Relaxed structures from a DFT study of Mo(CO)6 adsorbed on bare MgO(100)

They can include metastable forms and reference structures, such as a clean host or a free molecule. Learned potentials proposed many of the starting structures, and made any amorphous part.

A slab (C6Mg48MoO54), relaxed in r2SCAN+rVV10 with the first 32 atoms held:
109
Lattice="11.8655 0 0 0 11.8655 0 0 0 25" pbc="T T F"
O 1.464 1.476 5
O 4.431 1.476 5
O 7.397 1.476 5
O 10.364 1.476 5
Mg 2.948 2.96 5.04
Mg 5.915 2.96 5.04
Mg 8.881 2.96 5.04
Mg 11.847 2.96 5.04
O 1.464 4.442 5
O 4.431 4.442 5
O 7.397 4.442 5
O 10.364 4.442 5
Mg 2.948 5.926 5.04
Mg 5.915 5.926 5.04
Mg 8.881 5.926 5.04
Mg 11.847 5.926 5.04
O 1.464 7.408 5
O 4.431 7.408 5
O 7.397 7.408 5
O 10.364 7.408 5
Mg 2.948 8.892 5.04
Mg 5.915 8.892 5.04
Mg 8.881 8.892 5.04
Mg 11.847 8.892 5.04
O 1.464 10.375 5
O 4.431 10.375 5
O 7.397 10.375 5
O 10.364 10.375 5
Mg 2.948 11.859 5.04
Mg 5.915 11.859 5.04
Mg 8.881 11.859 5.04
Mg 11.847 11.859 5.04
Mg 1.468 1.48 7.036
O 0.006 0.018 7.149
O 2.929 0.014 7.141
Mg 4.43 1.482 7.138
Mg 7.4 1.471 7.119
Mg 10.355 1.47 7.131
O 0.002 2.941 7.141
O 5.908 2.961 7.118
O 8.88 2.967 7.111
Mg 1.47 4.441 7.139
Mg 4.431 4.443 7.127
Mg 7.394 4.447 7.117
Mg 10.35 4.458 7.109
O 2.949 5.919 7.119
O 5.914 5.926 7.115
O 8.878 5.929 7.114
O 11.843 5.921 7.116
Mg 1.459 7.411 7.12
Mg 4.435 7.405 7.117
Mg 7.399 7.41 7.117
Mg 10.366 7.417 7.126
O 2.955 8.892 7.111
O 5.918 8.889 7.114
O 8.879 8.89 7.115
O 11.848 8.894 7.124
Mg 1.458 10.366 7.131
Mg 4.447 10.361 7.109
Mg 7.406 10.377 7.125
Mg 10.357 10.369 7.131
O 5.91 11.855 7.115
O 8.883 11.859 7.124
O 2.925 2.937 7.165
O 4.421 1.452 9.221
O 7.388 1.485 9.221
O 10.373 1.508 9.197
Mg 5.928 2.957 9.201
Mg 8.857 2.963 9.191
Mg 11.748 3.048 9.197
O 1.441 4.432 9.223
O 7.396 4.444 9.23
O 4.454 4.465 9.24
O 10.338 4.465 9.228
Mg 2.945 5.94 9.202
Mg 5.92 5.931 9.203
Mg 8.874 5.936 9.203
Mg 11.844 5.945 9.203
O 1.473 7.4 9.222
O 4.433 7.407 9.231
O 7.398 7.409 9.234
O 10.361 7.406 9.233
Mg 2.952 8.869 9.192
Mg 5.925 8.885 9.201
Mg 8.881 8.893 9.205
O 4.454 10.349 9.229
O 1.495 10.386 9.198
O 7.394 10.372 9.231
O 10.351 10.361 9.219
Mg 3.037 11.76 9.196
Mg 11.769 11.782 9.246
Mg 5.934 11.855 9.201
Mg 11.854 8.874 9.276
Mg 8.86 11.864 9.275
Mg 3.037 3.047 9.352
O 1.38 1.393 9.555
C 1.534 1.548 10.948
O 2.389 2.392 11.241
O 9.238 0.222 11.582
O 0.258 9.281 11.618
C 10.349 0.384 11.883
C 0.398 10.393 11.924
Mo 0.364 0.43 12.568
C 0.071 2.379 13.215
C 2.279 0.258 13.365
O 11.718 3.452 13.532
O 3.325 0.117 13.796
C 11.471 11.586 14.292
O 11.05 11.196 15.285

A slab (C6Mg48MoO54), relaxed in r2SCAN+rVV10 with the first 32 atoms held:
109
Lattice="11.8655 0 0 0 11.8655 0 0 0 25" pbc="T T F"
O 1.464 1.476 5
O 4.431 1.476 5
O 7.397 1.476 5
O 10.364 1.476 5
Mg 2.948 2.96 5.04
Mg 5.915 2.96 5.04
Mg 8.881 2.96 5.04
Mg 11.847 2.96 5.04
O 1.464 4.442 5
O 4.431 4.442 5
O 7.397 4.442 5
O 10.364 4.442 5
Mg 2.948 5.926 5.04
Mg 5.915 5.926 5.04
Mg 8.881 5.926 5.04
Mg 11.847 5.926 5.04
O 1.464 7.408 5
O 4.431 7.408 5
O 7.397 7.408 5
O 10.364 7.408 5
Mg 2.948 8.892 5.04
Mg 5.915 8.892 5.04
Mg 8.881 8.892 5.04
Mg 11.847 8.892 5.04
O 1.464 10.375 5
O 4.431 10.375 5
O 7.397 10.375 5
O 10.364 10.375 5
Mg 2.948 11.859 5.04
Mg 5.915 11.859 5.04
Mg 8.881 11.859 5.04
Mg 11.847 11.859 5.04
Mg 1.462 1.476 7.119
Mg 4.434 1.476 7.12
Mg 7.397 1.475 7.122
Mg 10.365 1.475 7.122
O 2.948 2.961 7.116
O 5.915 2.96 7.119
O 8.881 2.96 7.119
O 11.847 2.96 7.119
Mg 1.464 4.443 7.118
Mg 4.431 4.443 7.118
Mg 7.398 4.442 7.119
Mg 10.363 4.442 7.119
O 2.948 5.924 7.119
O 5.916 5.925 7.118
O 8.881 5.926 7.12
O 11.845 5.925 7.118
Mg 1.465 7.408 7.12
Mg 4.431 7.408 7.12
Mg 7.398 7.409 7.119
Mg 10.363 7.409 7.12
O 2.948 8.892 7.123
O 5.915 8.893 7.121
O 8.881 8.892 7.121
O 11.846 8.893 7.121
Mg 1.463 10.374 7.123
Mg 4.432 10.374 7.123
Mg 7.397 10.377 7.123
Mg 10.365 10.377 7.122
O 2.948 11.856 7.118
O 5.913 11.857 7.127
O 8.881 11.858 7.121
O 11.848 11.858 7.126
O 1.471 1.479 9.235
O 4.425 1.48 9.235
O 7.399 1.48 9.238
O 10.363 1.48 9.239
Mg 2.948 2.96 9.191
Mg 5.915 2.96 9.196
Mg 8.881 2.959 9.198
Mg 11.847 2.96 9.197
O 1.465 4.442 9.241
O 4.431 4.442 9.241
O 7.397 4.444 9.241
O 10.364 4.443 9.241
Mg 2.948 5.925 9.198
Mg 5.914 5.925 9.197
Mg 8.881 5.926 9.2
Mg 11.847 5.925 9.197
O 1.46 7.404 9.23
O 4.436 7.404 9.23
O 7.398 7.409 9.242
O 10.363 7.409 9.242
Mg 2.948 8.88 9.212
Mg 5.915 8.89 9.195
Mg 8.881 8.893 9.2
Mg 11.846 8.89 9.196
O 7.398 10.374 9.244
O 10.364 10.374 9.245
Mg 2.948 11.859 9.179
Mg 5.919 11.862 9.226
Mg 8.881 11.86 9.201
Mg 11.844 11.862 9.225
O 1.468 10.373 9.256
O 4.427 10.372 9.256
O 0.425 0.204 11.821
O 5.529 0.173 11.782
O 2.947 8.471 11.86
C 4.562 11.781 12.334
C 1.396 11.802 12.362
C 2.961 9.432 12.48
Mo 2.987 11.191 13.517
C 3.014 1.171 14.435
C 1.589 10.487 14.847
C 4.409 10.465 14.807
O 3.032 2.203 14.92
O 5.178 10.043 15.537
O 0.838 10.077 15.601

A slab (C6Mg48MoO54), relaxed in r2SCAN+rVV10 with the first 32 atoms held:
109
Lattice="11.8655 0 0 0 11.8655 0 0 0 25" pbc="T T F"
O 1.464 1.476 5
O 4.431 1.476 5
O 7.397 1.476 5
O 10.364 1.476 5
Mg 2.948 2.96 5.04
Mg 5.915 2.96 5.04
Mg 8.881 2.96 5.04
Mg 11.847 2.96 5.04
O 1.464 4.442 5
O 4.431 4.442 5
O 7.397 4.442 5
O 10.364 4.442 5
Mg 2.948 5.926 5.04
Mg 5.915 5.926 5.04
Mg 8.881 5.926 5.04
Mg 11.847 5.926 5.04
O 1.464 7.408 5
O 4.431 7.408 5
O 7.397 7.408 5
O 10.364 7.408 5
Mg 2.948 8.892 5.04
Mg 5.915 8.892 5.04
Mg 8.881 8.892 5.04
Mg 11.847 8.892 5.04
O 1.464 10.375 5
O 4.431 10.375 5
O 7.397 10.375 5
O 10.364 10.375 5
Mg 2.948 11.859 5.04
Mg 5.915 11.859 5.04
Mg 8.881 11.859 5.04
Mg 11.847 11.859 5.04
Mg 1.464 1.478 7.12
Mg 4.431 1.476 7.117
Mg 7.397 1.476 7.12
Mg 10.363 1.477 7.124
O 2.949 2.959 7.119
O 5.914 2.961 7.118
O 8.882 2.96 7.121
O 11.846 2.958 7.127
Mg 1.464 4.442 7.122
Mg 4.431 4.443 7.119
Mg 7.398 4.443 7.12
Mg 10.366 4.441 7.123
O 2.949 5.926 7.119
O 5.915 5.926 7.12
O 8.881 5.926 7.121
O 11.847 5.926 7.122
Mg 1.464 7.409 7.122
Mg 4.431 7.408 7.119
Mg 7.398 7.408 7.12
Mg 10.366 7.41 7.123
O 2.949 8.892 7.119
O 5.914 8.89 7.118
O 8.882 8.891 7.121
O 11.846 8.893 7.127
Mg 1.464 10.373 7.12
Mg 4.431 10.375 7.117
Mg 7.397 10.376 7.12
Mg 10.363 10.374 7.124
O 2.949 11.858 7.116
O 5.913 11.858 7.119
O 8.881 11.858 7.123
O 11.844 11.858 7.118
O 1.469 1.469 9.234
O 4.431 1.476 9.241
O 7.393 1.481 9.231
Mg 2.949 2.959 9.196
Mg 5.914 2.959 9.197
Mg 8.879 2.96 9.196
Mg 11.851 2.963 9.227
O 1.469 4.444 9.239
O 4.432 4.442 9.241
O 7.397 4.443 9.242
O 10.363 4.443 9.245
Mg 2.948 5.926 9.198
Mg 5.914 5.926 9.2
Mg 8.882 5.926 9.201
Mg 11.849 5.926 9.202
O 1.469 7.407 9.238
O 4.432 7.409 9.241
O 7.397 7.408 9.242
O 10.363 7.408 9.245
Mg 2.949 8.892 9.196
Mg 5.914 8.892 9.197
Mg 8.879 8.891 9.196
Mg 11.851 8.888 9.226
O 1.468 10.382 9.235
O 4.431 10.375 9.241
O 7.393 10.37 9.231
Mg 2.949 11.858 9.191
Mg 5.914 11.858 9.198
Mg 8.868 11.858 9.212
Mg 11.848 11.858 9.18
O 10.362 1.472 9.256
O 10.361 10.379 9.256
O 0.194 2.536 11.806
O 0.171 9.294 11.794
O 8.473 0.002 11.875
C 11.782 10.264 12.344
C 11.801 1.565 12.352
C 9.436 11.862 12.492
Mo 11.201 11.847 13.521
C 1.186 11.817 14.428
C 10.512 1.392 14.845
C 10.481 10.443 14.833
O 2.22 11.792 14.908
O 10.115 2.152 15.597
O 10.063 9.686 15.578

A slab (C6Mg48MoO54), relaxed in r2SCAN+rVV10 with the first 32 atoms held:
109
Lattice="11.8655 0 0 0 11.8655 0 0 0 25" pbc="T T F"
O 1.464 1.476 5
O 4.431 1.476 5
O 7.397 1.476 5
O 10.364 1.476 5
Mg 2.948 2.96 5.04
Mg 5.915 2.96 5.04
Mg 8.881 2.96 5.04
Mg 11.847 2.96 5.04
O 1.464 4.442 5
O 4.431 4.442 5
O 7.397 4.442 5
O 10.364 4.442 5
Mg 2.948 5.926 5.04
Mg 5.915 5.926 5.04
Mg 8.881 5.926 5.04
Mg 11.847 5.926 5.04
O 1.464 7.408 5
O 4.431 7.408 5
O 7.397 7.408 5
O 10.364 7.408 5
Mg 2.948 8.892 5.04
Mg 5.915 8.892 5.04
Mg 8.881 8.892 5.04
Mg 11.847 8.892 5.04
O 1.464 10.375 5
O 4.431 10.375 5
O 7.397 10.375 5
O 10.364 10.375 5
Mg 2.948 11.859 5.04
Mg 5.915 11.859 5.04
Mg 8.881 11.859 5.04
Mg 11.847 11.859 5.04
Mg 1.462 1.475 7.122
Mg 4.432 1.477 7.117
Mg 7.397 1.477 7.119
Mg 10.364 1.475 7.122
O 2.947 2.959 7.119
O 5.915 2.959 7.12
O 8.879 2.961 7.119
O 11.848 2.96 7.12
Mg 1.465 4.443 7.119
Mg 4.432 4.442 7.119
Mg 7.397 4.442 7.119
Mg 10.364 4.443 7.119
O 2.948 5.924 7.12
O 5.916 5.924 7.119
O 8.881 5.926 7.121
O 11.846 5.925 7.12
Mg 1.467 7.41 7.122
Mg 4.43 7.409 7.122
Mg 7.398 7.408 7.119
Mg 10.364 7.409 7.119
O 2.948 8.893 7.127
O 5.915 8.893 7.12
O 8.88 8.891 7.12
O 11.847 8.892 7.121
Mg 1.464 10.374 7.127
Mg 4.43 10.372 7.122
Mg 7.398 10.375 7.119
Mg 10.365 10.378 7.122
O 2.947 11.857 7.119
O 5.914 11.858 7.119
O 8.879 11.858 7.12
O 11.848 11.858 7.127
O 1.47 1.479 9.248
O 4.429 1.474 9.232
O 7.396 1.476 9.241
O 10.358 1.483 9.231
Mg 2.949 2.96 9.196
Mg 5.913 2.958 9.202
Mg 8.88 2.959 9.198
Mg 11.845 2.961 9.197
O 1.465 4.442 9.242
O 4.431 4.44 9.242
O 7.397 4.442 9.241
O 10.364 4.444 9.242
Mg 2.949 5.925 9.198
Mg 5.914 5.925 9.197
Mg 8.881 5.926 9.2
Mg 11.848 5.926 9.198
O 1.461 7.405 9.239
O 4.438 7.403 9.23
O 7.399 7.409 9.242
O 10.364 7.409 9.242
Mg 2.952 8.883 9.231
Mg 5.916 8.89 9.197
Mg 8.881 8.892 9.198
Mg 11.846 8.891 9.195
O 4.434 10.38 9.248
O 7.397 10.375 9.242
O 10.36 10.372 9.24
Mg 2.949 11.86 9.183
Mg 5.915 11.86 9.196
Mg 8.88 11.86 9.198
Mg 11.838 11.863 9.231
O 1.466 10.376 9.258
O 11.829 0.106 11.729
O 3.057 8.858 11.727
O 4.399 1.391 12.456
C 2.812 9.71 12.451
C 0.816 11.723 12.45
C 3.642 0.651 12.88
Mo 2.307 11.204 13.748
C 1.01 9.924 14.691
C 1.733 0.842 15.036
C 3.797 10.611 15.041
O 0.292 9.213 15.222
O 1.405 1.674 15.743
O 4.621 10.271 15.752
